Relaxed structures from a DFT study of these cases:
- methoxo(methyl)bis(methylcyclopentadienyl)hafnium adsorbed on a full inhibitor layer of bis(dimethylamino)dimethylsilane (bound by SiMe2(NMe2)2 + H* → SiC4H12N* + C2H7N; 1.7 per nm²) on amorphous HfO2 with 6.7 OH per nm²
- the reaction O-H* + Hf(MeCp)2Me(OMe) → O-Hf(MeCp)2Me* + MeOH (Hf(MeCp)2Me(OMe) = methoxo(methyl)bis(methylcyclopentadienyl)hafnium) at a full inhibitor layer of bis(dimethylamino)dimethylsilane (bound by SiMe2(NMe2)2 + H* → SiC4H12N* + C2H7N; 1.7 per nm²) on amorphous HfO2 with 6.7 OH per nm²
- the reaction O-H* + Hf(MeCp)2Me(OMe) → O-Hf(MeCp)2(OMe)* + CH4 (Hf(MeCp)2Me(OMe) = methoxo(methyl)bis(methylcyclopentadienyl)hafnium) at a full inhibitor layer of bis(dimethylamino)dimethylsilane (bound by SiMe2(NMe2)2 + H* → SiC4H12N* + C2H7N; 1.7 per nm²) on amorphous HfO2 with 6.7 OH per nm²
- the reaction O-[C4H12NSi]* + Hf(MeCp)2Me(OMe) → O-Hf(MeCp)2(OMe)* + [C4H12NSi]Me (Hf(MeCp)2Me(OMe) = methoxo(methyl)bis(methylcyclopentadienyl)hafnium) at a full inhibitor layer of bis(dimethylamino)dimethylsilane (bound by SiMe2(NMe2)2 + H* → SiC4H12N* + C2H7N; 1.7 per nm²) on amorphous HfO2 with 6.7 OH per nm²
- methoxo(methyl)bis(methylcyclopentadienyl)hafnium adsorbed on a full inhibitor layer of bis(dimethylamino)dimethylsilane (bound by SiMe2(NMe2)2 + H* → SiC4H12N* + C2H7N; 1.7 per nm²), less one molecule per cell, on amorphous HfO2 with 6.7 OH per nm²
- the reaction O-H* + Hf(MeCp)2Me(OMe) → O-Hf(MeCp)2Me* + MeOH (Hf(MeCp)2Me(OMe) = methoxo(methyl)bis(methylcyclopentadienyl)hafnium) at a full inhibitor layer of bis(dimethylamino)dimethylsilane (bound by SiMe2(NMe2)2 + H* → SiC4H12N* + C2H7N; 1.7 per nm²), less one molecule per cell, on amorphous HfO2 with 6.7 OH per nm²
- the reaction O-H* + Hf(MeCp)2Me(OMe) → O-Hf(MeCp)2(OMe)* + CH4 (Hf(MeCp)2Me(OMe) = methoxo(methyl)bis(methylcyclopentadienyl)hafnium) at a full inhibitor layer of bis(dimethylamino)dimethylsilane (bound by SiMe2(NMe2)2 + H* → SiC4H12N* + C2H7N; 1.7 per nm²), less one molecule per cell, on amorphous HfO2 with 6.7 OH per nm²
- the reaction O-[C4H12NSi]* + Hf(MeCp)2Me(OMe) → O-Hf(MeCp)2(OMe)* + [C4H12NSi]Me (Hf(MeCp)2Me(OMe) = methoxo(methyl)bis(methylcyclopentadienyl)hafnium) at a full inhibitor layer of bis(dimethylamino)dimethylsilane (bound by SiMe2(NMe2)2 + H* → SiC4H12N* + C2H7N; 1.7 per nm²), less one molecule per cell, on amorphous HfO2 with 6.7 OH per nm²

They can include metastable forms and reference structures, such as a clean host or a free molecule. Learned potentials proposed many of the starting structures, and made any amorphous part.

A slab (C22H56Hf29N2O64Si2), relaxed in r2SCAN+rVV10 with the first 49 atoms held:
175
Lattice="11.0452 0 0 -0.3012 10.8186 0 0 0 32.5" pbc="T T F"
H 3.936 6.808 6
O 4.147 7.473 6.655
H 0.503 1.544 7.021
H 2.618 3.776 7.005
O 1.034 0.885 7.479
O 1.971 3.436 7.627
H 6.892 8.544 7.691
O 1.544 9.102 7.869
O 9.528 8.735 8.066
Hf 3.057 7.979 8.209
H 4.377 10.627 8.22
O 2.018 6.307 8.3
O 4.565 9.685 8.312
O 6.901 8.257 8.61
Hf -0.088 9.996 8.559
O 10.165 4.413 8.75
Hf 2.333 1.742 8.914
O 4.261 1.958 8.916
Hf 1.026 4.792 8.981
H 6.879 6.044 8.958
O 9.872 0.572 9.287
O 6.962 5.309 9.578
O 7.571 2.533 9.751
Hf 8.725 8.243 9.782
O 1.72 0.124 9.932
Hf 5.617 9.168 10.042
O 1.548 3.061 10.13
Hf 8.717 4.309 10.109
O 3.958 7.954 10.117
Hf 5.618 2.347 10.356
O 9.403 6.454 10.389
O 10.53 9.066 10.431
O 5.564 0.263 10.567
Hf 8.797 1.012 10.78
O 7.66 9.826 10.836
O 0.983 5.385 10.872
O 5.046 4.194 10.951
O 6.887 7.56 10.973
O 9.74 2.813 11.216
Hf 6.206 5.764 11.69
O 1.466 8.172 11.661
Hf 0.733 10.249 11.7
Hf -0.152 6.857 11.828
Hf 0.517 3.438 11.92
O 7.726 4.499 11.956
O 4.279 2.079 12.061
O 6.846 1.814 12.203
Hf 3.387 7.977 12.179
O 5.192 9.052 12.168
O 9.975 0.177 12.262
O 1.005 1.494 12.361
O 4.183 6.125 12.354
Hf 5.147 0.296 12.632
O 10.29 5.042 12.6
O 2.786 10.189 12.553
Hf 7.381 8.705 12.738
Hf 4.04 3.949 12.827
O 9.406 8.107 12.787
O 2.069 4.009 13.149
O 6.749 6.899 13.468
O 6.697 10.471 13.478
Hf 7.491 3.157 13.585
O 5.808 4.311 13.615
O 0.458 9.915 13.735
O 0.377 6.895 13.918
Hf 10.799 1.073 14.001
O -0.053 3.162 14.223
O 3.01 8.113 14.24
O 8.87 1.752 14.265
O 4.459 0.043 14.54
Hf 10.24 5.169 14.584
Hf 10.15 8.606 14.738
O 3.858 2.755 14.831
O 8.29 4.721 14.821
O 7.947 8.778 14.83
Hf 2.249 10.081 14.771
O 6.557 1.908 15.042
H 5.766 4.917 14.958
Hf 7.913 0.16 15.124
O 1.562 1.226 15.116
Hf 1.877 3.342 15.116
O 3.23 5.209 15.13
Hf 7.439 6.715 15.367
Hf 1.933 6.813 15.381
O 9.626 10.532 15.392
O 9.474 6.856 15.633
O 0.777 5.065 15.793
Hf 4.877 1.431 15.946
O 5.856 5.376 15.874
O 1.007 8.632 15.864
O 6.243 10.812 16.69
O 3.112 10.775 16.806
Hf 4.17 4.888 16.924
O 6.721 7.686 16.975
H 6.148 9.882 16.959
O 2.443 3.58 17.188
H 7.461 4.27 17.227
O 3 6.675 17.196
O 4.941 2.927 17.411
H 8.118 2.672 17.539
H 6.15 7.207 17.588
H 0.576 0.493 17.73
H 2.707 2.799 17.685
H 3.016 7.432 17.844
H 0.263 9.568 17.944
C 7.872 3.631 18.009
H 5.688 3.009 18.13
H 0.575 5.014 18.306
Si 2.513 10.491 18.309
H 8.799 4.069 18.388
H 5.08 9.254 18.369
C 0.658 10.499 18.352
H 0.548 6.749 18.54
O 5.093 5.477 18.631
H 10.147 5.819 18.894
N 3.075 8.927 18.925
C 0.191 5.8 18.956
N 6.87 3.426 19.062
H 7.89 6.592 19.083
C 4.511 8.868 19.212
H 10.424 3.364 19.255
H 4.583 1.087 19.387
H 7.526 1.466 19.424
H 3.04 1.936 19.445
H 4.813 7.829 19.375
H 0.273 10.644 19.363
C 3.507 0.949 19.508
H 0.812 2.408 19.549
Si 6.166 4.919 19.716
H 1.269 8.443 19.912
H 10.287 1.794 20.041
C 7.267 2.366 19.993
C 10.895 2.702 19.982
C 7.509 6.171 20.017
H 2.576 4.539 20.102
C 2.339 8.473 20.109
H 4.78 9.449 20.107
C 0.667 5.652 20.359
H 2.661 7.464 20.378
H 3.334 0.593 20.53
H 8.13 2.649 20.605
H 8.338 5.699 20.553
H 7.141 7.007 20.62
H 6.438 2.119 20.656
C 1.889 5.045 20.766
H 2.515 9.119 20.985
H 4.556 3.691 21.142
C 5.322 4.453 21.307
H 1.065 0.692 21.505
C 0.083 6.212 21.514
H 10.178 6.726 21.546
H 4.832 5.338 21.717
H 9.481 0.277 21.813
Hf 0.109 3.706 21.97
H 6.026 4.077 22.051
C 2.06 5.258 22.15
C 0.914 1.327 22.364
O 9.295 4.112 22.397
H 2.892 2.32 22.602
C 0.923 5.957 22.625
H 2.888 4.918 22.749
C 9.468 0.728 22.806
H 7.807 5.476 22.799
H 8.612 1.404 22.858
C 1.874 2.187 22.938
C 10.746 1.45 23.084
C 8.464 4.761 23.308
H 9.004 10.747 23.533
H 0.745 6.262 23.645
H 7.829 4.041 23.842
C 1.256 2.855 24.026
C 10.97 2.393 24.116
H 9.041 5.316 24.059
H 1.722 3.579 24.677
H 10.229 2.733 24.826

A slab (C22H56Hf29N2O64Si2), relaxed in r2SCAN+rVV10 with the first 49 atoms held:
175
Lattice="11.0452 0 0 -0.3012 10.8186 0 0 0 32.5" pbc="T T F"
H 3.936 6.808 6
O 4.147 7.473 6.655
H 0.503 1.544 7.021
H 2.618 3.776 7.005
O 1.034 0.885 7.479
O 1.971 3.436 7.627
H 6.892 8.544 7.691
O 1.544 9.102 7.869
O 9.528 8.735 8.066
Hf 3.057 7.979 8.209
H 4.377 10.627 8.22
O 2.018 6.307 8.3
O 4.565 9.685 8.312
O 6.901 8.257 8.61
Hf -0.088 9.996 8.559
O 10.165 4.413 8.75
Hf 2.333 1.742 8.914
O 4.261 1.958 8.916
Hf 1.026 4.792 8.981
H 6.879 6.044 8.958
O 9.872 0.572 9.287
O 6.962 5.309 9.578
O 7.571 2.533 9.751
Hf 8.725 8.243 9.782
O 1.72 0.124 9.932
Hf 5.617 9.168 10.042
O 1.548 3.061 10.13
Hf 8.717 4.309 10.109
O 3.958 7.954 10.117
Hf 5.618 2.347 10.356
O 9.403 6.454 10.389
O 10.53 9.066 10.431
O 5.564 0.263 10.567
Hf 8.797 1.012 10.78
O 7.66 9.826 10.836
O 0.983 5.385 10.872
O 5.046 4.194 10.951
O 6.887 7.56 10.973
O 9.74 2.813 11.216
Hf 6.206 5.764 11.69
O 1.466 8.172 11.661
Hf 0.733 10.249 11.7
Hf -0.152 6.857 11.828
Hf 0.517 3.438 11.92
O 7.726 4.499 11.956
O 4.279 2.079 12.061
O 6.846 1.814 12.203
Hf 3.387 7.977 12.179
O 5.192 9.052 12.168
O 9.963 0.172 12.266
O 0.992 1.487 12.35
O 4.179 6.119 12.345
Hf 5.156 0.3 12.632
O 10.293 5.039 12.6
O 2.79 10.186 12.55
Hf 7.386 8.703 12.739
Hf 4.038 3.968 12.817
O 9.409 8.102 12.79
O 2.075 3.957 13.151
O 6.752 6.897 13.466
O 6.697 10.464 13.486
Hf 7.494 3.144 13.594
O 5.808 4.292 13.608
O 0.455 9.911 13.732
O 0.379 6.879 13.915
Hf 10.794 1.066 13.996
O -0.06 3.155 14.225
O 3.015 8.122 14.237
O 8.866 1.738 14.275
O 4.45 0.113 14.527
Hf 10.238 5.157 14.586
Hf 10.16 8.605 14.746
O 8.293 4.711 14.816
O 7.948 8.775 14.837
Hf 2.261 10.091 14.758
H 5.794 4.92 14.909
O 3.878 2.811 14.978
O 3.226 5.227 15.049
Hf 7.906 0.145 15.139
O 1.571 1.222 15.087
O 6.558 1.883 15.055
Hf 1.876 3.331 15.128
Hf 7.442 6.721 15.371
Hf 1.932 6.804 15.355
O 9.628 10.527 15.403
O 9.479 6.85 15.632
O 0.766 5.042 15.822
O 5.873 5.385 15.827
O 0.997 8.632 15.863
Hf 4.893 1.419 16.008
O 6.234 10.784 16.715
Hf 4.199 4.843 16.844
O 3.127 10.705 16.754
O 6.711 7.665 16.99
H 6.119 9.864 17.011
O 2.498 3.536 17.187
O 2.969 6.607 17.152
O 5.12 2.976 17.411
H 8.317 3.429 17.524
H 0.169 10.652 17.464
H 6.104 7.178 17.564
H 1.823 3.919 17.765
H 7.966 5.131 17.829
H 2.994 7.388 17.758
H 5.868 3.18 18.043
H 1.03 1.344 18.184
C 1.039 0.255 18.295
C 8.162 4.173 18.315
Si 2.503 10.493 18.262
H 0.56 8.349 18.434
O 5.049 5.572 18.526
N 2.575 8.814 18.822
H 9.096 4.274 18.888
H 4.956 0.51 19.205
H 3.71 1.754 19.239
H 7.506 1.754 19.235
N 7.038 3.805 19.171
C 1.304 8.2 19.217
H 0.229 10.815 19.225
H 1.443 7.12 19.346
C 3.894 0.689 19.402
H 4.595 8.875 19.424
H 7.597 6.999 19.468
H 0.388 3.867 19.632
Si 6.005 5.113 19.754
H 3.748 7.386 19.827
C 3.639 8.474 19.767
C 7.31 2.589 19.922
H 1.949 3.132 20.012
H 1.724 4.874 20.211
H 0.914 8.605 20.163
C 1.235 3.899 20.329
C 7.005 6.592 20.292
H 3.726 0.465 20.459
H 10.239 1.54 20.462
H 6.454 2.319 20.539
H 8.193 2.689 20.569
H 6.327 7.386 20.618
H 10.541 6.043 20.834
H 3.448 8.857 20.782
H 4.413 3.551 20.862
H 1.728 0.925 21.07
H 7.677 6.374 21.124
C 4.985 4.434 21.155
C 10.645 1.463 21.459
H 4.256 5.188 21.466
C 0.944 1.129 21.782
H 8.696 4.405 21.878
C 10.502 5.708 21.859
H 2.156 6.715 21.864
H 5.585 4.177 22.032
C 9.527 4.844 22.41
Hf 0.618 3.549 22.482
H 1.232 8.006 22.619
C 9.959 1.686 22.663
C 1.553 6.967 22.739
H 8.921 1.962 22.764
C 0.374 6.061 22.878
C 1.088 1.13 23.182
O 2.36 3.751 23.288
H 3.218 1.069 23.366
H 2.192 6.914 23.621
C 10.885 1.523 23.73
C 9.841 4.651 23.777
C 2.329 0.799 23.939
H 3.825 5.077 23.851
C -0.041 5.403 24.06
H 2.077 10.545 24.15
C 3.293 4.193 24.218
H 4.038 3.414 24.419
H 9.291 4.041 24.477
H 10.666 1.622 24.784
H 2.369 1.328 24.891
H 0.467 5.452 25.013
H 2.813 4.454 25.17

A slab (C22H56Hf29N2O64Si2), relaxed in r2SCAN+rVV10 with the first 49 atoms held:
175
Lattice="11.0452 0 0 -0.3012 10.8186 0 0 0 32.5" pbc="T T F"
H 3.936 6.808 6
O 4.147 7.473 6.655
H 0.503 1.544 7.021
H 2.618 3.776 7.005
O 1.034 0.885 7.479
O 1.971 3.436 7.627
H 6.892 8.544 7.691
O 1.544 9.102 7.869
O 9.528 8.735 8.066
Hf 3.057 7.979 8.209
H 4.377 10.627 8.22
O 2.018 6.307 8.3
O 4.565 9.685 8.312
O 6.901 8.257 8.61
Hf -0.088 9.996 8.559
O 10.165 4.413 8.75
Hf 2.333 1.742 8.914
O 4.261 1.958 8.916
Hf 1.026 4.792 8.981
H 6.879 6.044 8.958
O 9.872 0.572 9.287
O 6.962 5.309 9.578
O 7.571 2.533 9.751
Hf 8.725 8.243 9.782
O 1.72 0.124 9.932
Hf 5.617 9.168 10.042
O 1.548 3.061 10.13
Hf 8.717 4.309 10.109
O 3.958 7.954 10.117
Hf 5.618 2.347 10.356
O 9.403 6.454 10.389
O 10.53 9.066 10.431
O 5.564 0.263 10.567
Hf 8.797 1.012 10.78
O 7.66 9.826 10.836
O 0.983 5.385 10.872
O 5.046 4.194 10.951
O 6.887 7.56 10.973
O 9.74 2.813 11.216
Hf 6.206 5.764 11.69
O 1.466 8.172 11.661
Hf 0.733 10.249 11.7
Hf -0.152 6.857 11.828
Hf 0.517 3.438 11.92
O 7.726 4.499 11.956
O 4.279 2.079 12.061
O 6.846 1.814 12.203
Hf 3.387 7.977 12.179
O 5.192 9.052 12.168
O 9.974 0.18 12.262
O 1.005 1.494 12.36
O 4.178 6.125 12.351
Hf 5.155 0.298 12.635
O 10.286 5.041 12.595
O 2.785 10.191 12.559
Hf 7.377 8.695 12.747
Hf 4.036 3.951 12.821
O 9.405 8.108 12.795
O 2.065 4.013 13.149
O 6.749 6.895 13.469
O 6.7 10.465 13.487
Hf 7.488 3.157 13.582
O 5.807 4.313 13.605
O 0.454 9.916 13.735
O 0.387 6.889 13.91
Hf 10.794 1.072 13.999
O -0.057 3.159 14.217
O 3.012 8.114 14.243
O 8.864 1.747 14.277
O 4.469 0.034 14.547
Hf 10.245 5.164 14.578
Hf 10.152 8.608 14.742
O 3.851 2.761 14.816
O 8.294 4.718 14.827
Hf 2.249 10.081 14.766
H 5.742 4.946 14.935
O 7.935 8.766 14.855
O 6.535 1.903 15.008
Hf 7.907 0.16 15.137
O 1.557 1.229 15.114
Hf 1.872 3.341 15.114
O 3.225 5.213 15.126
Hf 7.468 6.695 15.379
Hf 1.926 6.811 15.377
O 9.619 10.53 15.392
O 9.501 6.849 15.621
O 0.776 5.058 15.793
Hf 4.866 1.448 15.935
O 5.836 5.399 15.851
O 1.005 8.635 15.862
O 6.574 0.11 16.752
O 3.097 10.789 16.793
Hf 4.168 4.898 16.918
O 6.908 7.519 17.107
O 2.452 3.58 17.183
H 7.424 4.341 17.245
O 2.973 6.662 17.204
H 6.179 10.084 17.212
O 4.953 2.946 17.396
H 8.178 2.781 17.531
H 2.711 2.803 17.689
H 6.312 7.027 17.686
H 0.562 0.48 17.796
H 4.92 8.856 17.79
H 2.954 7.411 17.86
C 7.874 3.716 18.015
H 0.271 9.552 18.002
H 5.704 3.012 18.107
H 0.528 5.177 18.35
Si 2.522 10.493 18.303
H 8.772 4.206 18.402
C 0.67 10.485 18.401
O 5.114 5.481 18.621
H 0.476 6.914 18.593
C 4.586 8.811 18.826
H 10.082 5.961 18.916
N 3.127 8.93 18.868
C 0.125 5.957 18.996
N 6.884 3.434 19.062
H 4.882 7.831 19.21
H 4.598 1.147 19.3
H 10.374 3.494 19.324
H 7.611 1.491 19.374
H 7.845 6.603 19.407
H 5.105 9.58 19.42
H 0.314 10.622 19.424
C 3.538 0.957 19.485
H 3.022 1.921 19.457
H 0.873 2.69 19.469
Si 6.104 4.869 19.754
H 10.455 1.877 20.013
C 7.333 2.371 19.965
C 10.961 2.847 19.978
H 2.563 4.837 20.167
H 1.539 8.607 20.225
C 2.628 8.56 20.196
C 7.382 6.115 20.269
C 0.579 5.809 20.409
H 2.92 7.534 20.427
H 3.446 0.592 20.512
H 6.524 2.084 20.637
H 8.202 2.669 20.564
C 1.832 5.28 20.828
H 4.407 3.506 20.92
H 8.164 5.62 20.853
H 6.938 6.9 20.889
H 3.026 9.207 20.993
C 5.117 4.283 21.216
H 1.312 0.891 21.382
H 4.548 5.13 21.603
C -0.068 6.301 21.561
H 9.99 6.738 21.584
H 9.622 0.482 21.672
Hf 0.142 3.786 22.004
H 5.737 3.896 22.023
C 1.965 5.485 22.217
C 1.13 1.47 22.274
O 9.306 3.999 22.433
H 3.022 2.619 22.516
C 9.769 0.622 22.745
C 0.771 6.088 22.683
H 2.803 5.196 22.83
C 2.029 2.383 22.868
C 10.976 1.455 23.026
H 7.54 3.133 23.013
H 8.867 1.079 23.153
H 7.638 4.892 23.228
H 9.568 10.447 23.192
C 8.212 3.958 23.283
H 0.551 6.36 23.706
C 1.384 2.947 23.998
C 0.099 2.367 24.094
H 8.514 3.812 24.328
H 1.8 3.682 24.67
H 10.399 2.602 24.84

A slab (C8H36Hf28N2O63Si2), relaxed in r2SCAN+rVV10 with the first 49 atoms held:
139
Lattice="11.0452 0 0 -0.3012 10.8186 0 0 0 30" pbc="T T F"
H 3.936 6.808 6
O 4.147 7.473 6.655
H 0.503 1.544 7.021
H 2.618 3.776 7.005
O 1.034 0.885 7.479
O 1.971 3.436 7.627
H 6.892 8.544 7.691
O 1.544 9.102 7.87
O 9.528 8.735 8.066
Hf 3.057 7.979 8.209
H 4.377 10.627 8.22
O 2.018 6.307 8.3
O 4.565 9.685 8.312
O 6.901 8.257 8.61
Hf -0.088 9.996 8.559
O 10.165 4.413 8.75
Hf 2.333 1.742 8.914
O 4.261 1.958 8.916
Hf 1.026 4.792 8.981
H 6.879 6.044 8.958
O 9.872 0.572 9.287
O 6.962 5.309 9.578
O 7.571 2.533 9.751
Hf 8.725 8.243 9.782
O 1.72 0.124 9.932
Hf 5.617 9.168 10.042
O 1.548 3.061 10.13
Hf 8.717 4.309 10.109
O 3.958 7.954 10.117
Hf 5.618 2.347 10.356
O 9.403 6.454 10.389
O 10.53 9.066 10.431
O 5.564 0.263 10.567
Hf 8.797 1.012 10.78
O 7.66 9.826 10.836
O 0.983 5.385 10.872
O 5.046 4.194 10.951
O 6.887 7.56 10.973
O 9.74 2.813 11.216
Hf 6.206 5.764 11.69
O 1.466 8.172 11.661
Hf 0.733 10.249 11.7
Hf -0.152 6.857 11.828
Hf 0.517 3.438 11.92
O 7.726 4.499 11.956
O 4.279 2.079 12.061
O 6.846 1.814 12.203
Hf 3.387 7.977 12.179
O 5.192 9.052 12.168
O 9.974 0.177 12.263
O 1.004 1.494 12.359
O 4.181 6.123 12.353
Hf 5.147 0.297 12.632
O 10.291 5.041 12.601
O 2.786 10.192 12.556
Hf 7.38 8.705 12.739
Hf 4.041 3.95 12.827
O 9.404 8.106 12.788
O 2.07 4.003 13.149
O 6.749 6.899 13.47
O 6.695 10.472 13.481
Hf 7.496 3.156 13.586
O 5.811 4.308 13.611
O 0.458 9.916 13.735
O 0.376 6.896 13.914
Hf 10.798 1.073 14
O -0.053 3.161 14.226
O 3.012 8.116 14.237
O 8.869 1.745 14.266
O 4.464 0.051 14.543
Hf 10.241 5.169 14.584
Hf 10.15 8.606 14.736
O 3.866 2.755 14.837
O 8.293 4.718 14.822
O 7.944 8.778 14.833
Hf 2.251 10.085 14.767
H 5.776 4.91 14.95
Hf 7.909 0.155 15.131
O 1.564 1.228 15.111
O 6.564 1.907 15.054
Hf 1.881 3.344 15.117
O 3.235 5.207 15.116
Hf 7.437 6.715 15.371
Hf 1.933 6.811 15.371
O 9.625 10.53 15.395
O 9.474 6.856 15.629
O 0.781 5.064 15.795
O 5.863 5.371 15.864
O 1.009 8.635 15.863
Hf 4.88 1.435 15.953
O 6.232 10.802 16.699
O 3.101 10.792 16.799
Hf 4.178 4.903 16.913
O 6.719 7.673 16.985
H 6.117 9.874 16.97
O 2.47 3.578 17.183
O 3.007 6.684 17.169
O 4.98 2.946 17.425
H 8.145 2.915 17.536
H 7.71 4.613 17.505
H 6.159 7.183 17.601
H 2.737 2.807 17.692
H 0.657 0.792 17.822
H 3.023 7.486 17.766
H 0.121 9.873 17.801
H 5.728 3.063 18.107
C 7.994 3.796 18.17
Si 2.473 10.494 18.287
C 0.627 10.68 18.329
O 5.128 5.541 18.59
H 8.947 4.045 18.654
H 4.993 9.299 18.66
N 2.934 8.872 18.835
N 6.925 3.548 19.141
H 7.891 6.67 19.339
C 4.31 8.783 19.337
H 4.604 0.978 19.423
H 7.472 1.543 19.437
H 3.095 1.887 19.449
H 4.619 7.736 19.387
H 1.006 8.191 19.354
H 0.252 10.731 19.355
C 3.52 0.882 19.52
Si 6.105 4.992 19.764
C 2.012 8.224 19.773
H 2.338 7.193 19.947
C 7.273 2.443 20.029
C 7.36 6.293 20.217
H 4.419 9.227 20.338
H 3.307 0.529 20.535
H 8.171 2.653 20.628
H 6.449 2.226 20.708
H 6.876 7.15 20.694
H 1.973 8.732 20.749
H 8.1 5.9 20.919
H 4.442 3.632 21.005
C 5.103 4.469 21.244
H 4.472 5.305 21.558
H 5.721 4.182 22.098

A slab (C22H56Hf29N2O64Si2), relaxed in r2SCAN+rVV10 with the first 49 atoms held:
175
Lattice="11.0452 0 0 -0.3012 10.8186 0 0 0 32.5" pbc="T T F"
H 3.936 6.808 6
O 4.147 7.473 6.655
H 0.503 1.544 7.021
H 2.618 3.776 7.005
O 1.034 0.885 7.479
O 1.971 3.436 7.627
H 6.892 8.544 7.691
O 1.544 9.102 7.87
O 9.528 8.735 8.066
Hf 3.057 7.979 8.209
H 4.377 10.627 8.22
O 2.018 6.307 8.3
O 4.565 9.685 8.312
O 6.901 8.257 8.61
Hf -0.088 9.996 8.559
O 10.165 4.413 8.75
Hf 2.333 1.742 8.914
O 4.261 1.958 8.916
Hf 1.026 4.792 8.981
H 6.879 6.044 8.958
O 9.872 0.572 9.287
O 6.962 5.309 9.578
O 7.571 2.533 9.751
Hf 8.725 8.243 9.782
O 1.72 0.124 9.932
Hf 5.617 9.168 10.042
O 1.548 3.061 10.13
Hf 8.717 4.309 10.109
O 3.958 7.954 10.117
Hf 5.618 2.347 10.356
O 9.403 6.454 10.389
O 10.53 9.066 10.431
O 5.564 0.263 10.567
Hf 8.797 1.012 10.78
O 7.66 9.826 10.836
O 0.983 5.385 10.872
O 5.046 4.194 10.951
O 6.887 7.56 10.973
O 9.74 2.813 11.216
Hf 6.206 5.764 11.69
O 1.466 8.172 11.661
Hf 0.733 10.249 11.7
Hf -0.152 6.857 11.828
Hf 0.517 3.438 11.92
O 7.726 4.499 11.956
O 4.279 2.079 12.061
O 6.846 1.814 12.203
Hf 3.387 7.977 12.179
O 5.192 9.052 12.168
O 9.965 0.187 12.256
O 0.998 1.502 12.359
O 4.145 6.124 12.39
Hf 5.182 0.314 12.64
O 10.293 5.049 12.608
O 2.775 10.193 12.562
Hf 4.009 3.923 12.782
O 9.372 8.119 12.767
Hf 7.353 8.678 12.757
O 2.061 4.065 13.24
O 5.794 4.336 13.546
O 6.737 6.872 13.467
O 6.676 10.451 13.513
Hf 7.477 3.171 13.593
O 0.431 9.912 13.73
O 0.356 6.951 13.896
Hf 10.737 1.06 13.98
O 10.956 3.143 14.217
O 8.82 1.727 14.299
O 3.007 8.15 14.255
O 4.395 0.226 14.508
Hf 10.319 5.159 14.581
Hf 10.085 8.602 14.71
Hf 2.255 10.165 14.735
O 3.867 3.037 14.8
O 8.332 4.705 14.824
O 6.48 1.936 14.945
H 5.669 4.891 14.931
O 7.904 8.724 14.855
O 1.559 1.174 15.065
Hf 7.833 0.159 15.177
Hf 1.838 3.22 15.233
Hf 7.461 6.621 15.381
O 9.561 10.518 15.372
Hf 1.874 7.023 15.461
O 1.014 5.133 15.634
O 9.513 6.827 15.62
O 5.745 5.365 15.827
O 0.941 8.701 15.906
Hf 4.83 1.598 15.971
O 6.437 0.174 16.703
O 3.441 0.084 16.782
O 3.228 6.451 16.771
O 2.773 3.55 17.036
O 0.354 2.897 17.106
H 9.828 1.609 17.165
Hf 4.279 4.824 17.183
O 7.025 7.341 17.167
H 0.355 0.825 17.398
H 5.768 10.379 17.392
O 5.325 2.894 17.482
H 8.372 3.611 17.485
C 10.806 1.712 17.633
H 1.179 3.132 17.599
H 6.214 7.271 17.673
H 7.672 5.194 17.869
H 6.096 3.016 18.114
H 2.19 8.2 18.238
C 8.127 4.301 18.301
H 10.85 6.332 18.312
H 0.893 9.371 18.45
Si 3.082 10.509 18.386
H 4.406 7.942 18.557
H 10.668 1.809 18.713
C 1.914 9.123 18.746
H 9.058 4.608 18.791
H 0.391 4.761 18.845
H 1.454 6.163 18.921
N 4.702 10.006 18.88
O 4.968 5.281 18.991
H 3.454 2.084 19.135
C 0.425 5.828 19.06
H 1.843 1.392 19.272
N 7.204 3.676 19.254
H 5.947 8.383 19.326
C 4.879 8.611 19.278
H 5.668 1.103 19.432
C 2.906 1.18 19.405
H 8.257 1.86 19.384
H 6.515 10.616 19.744
C 5.755 0.069 19.764
H 1.941 8.917 19.819
C 7.902 2.663 20.039
H 7.508 6.778 19.989
Si 6.084 4.762 20.081
H 3.466 6.055 20.267
H 4.444 8.394 20.265
C -0.068 6.117 20.437
H 10.73 8.316 20.425
H 3.064 0.972 20.468
H 8.774 3.086 20.558
H 5.415 0.01 20.811
H 7.24 2.219 20.781
C 7.008 6.211 20.779
O 2.847 6.365 20.935
H 4.881 2.807 21.024
C 10.649 7.382 20.96
H 6.346 6.894 21.318
C 5.224 3.775 21.396
H -0.099 4.108 21.405
C 10.772 5.173 21.48
H 7.783 5.872 21.471
H 4.342 4.34 21.699
H 1.381 9.385 21.816
H 5.84 3.609 22.283
C 10.189 7.227 22.294
Hf 1.595 6.571 22.378
C 10.238 5.859 22.607
C 1.817 8.812 22.638
H 2.884 9.059 22.683
H 9.855 8.021 22.945
H 2.934 3.841 23.209
H 4.5 6.027 23.405
H 9.93 5.41 23.538
H 1.366 9.194 23.56
C 2.694 4.76 23.72
C 3.523 5.899 23.845
C 1.487 5.029 24.407
H 0.661 4.342 24.509
C 2.812 6.87 24.58
H 3.162 7.859 24.83
C 1.545 6.338 24.936
H 10.551 6.63 25.553
H 0.492 8.095 25.579
C 0.503 7.019 25.762
H 0.693 6.872 26.829
